Relaxed structures from a DFT study of gaseous GeF2(OH)2; name: difluorodihydroxygermane

They can include metastable forms and fragments. An ion may have rearranged or come apart. Learned potentials proposed many of the starting structures.

The neutral form of GeF2(OH)2 (2 F, 1 Ge, 2 H and 2 O atoms, singlet), relaxed in ωB97X-D3(BJ):
7
pbc="F F F"
Ge -0.143 -0.018 -0.049
F -0.87 -1.437 -0.692
F -1.397 1.159 -0.09
O 1.191 0.533 -1.01
H 0.923 1.096 -1.743
O 0.411 -0.336 1.563
H -0.116 -0.998 2.021

The cation of GeF2(OH)2 (2 F, 1 Ge, 2 H and 2 O atoms, charge +1, doublet), relaxed in ωB97X-D3(BJ):
7
pbc="F F F"
Ge -0.454 -0.028 -0.367
F -0.979 -1.597 -0.617
F -1.659 1.13 -0.306
O 1.121 0.337 -0.91
H 1.329 1.256 -1.141
O 0.094 -0.135 1.522
H 0.547 -0.964 1.819

The anion of GeF2(OH)2 (2 F, 1 Ge, 2 H and 2 O atoms, charge -1, doublet), relaxed in ωB97X-D3(BJ):
7
pbc="F F F"
Ge -0.564 -0.049 -0.183
F -0.251 -1.556 -1.25
F -1.168 1.433 0.791
O 0.735 0.895 -1.03
H 1.134 0.264 -1.638
O 0.124 -0.821 1.309
H -0.011 -0.167 2.001
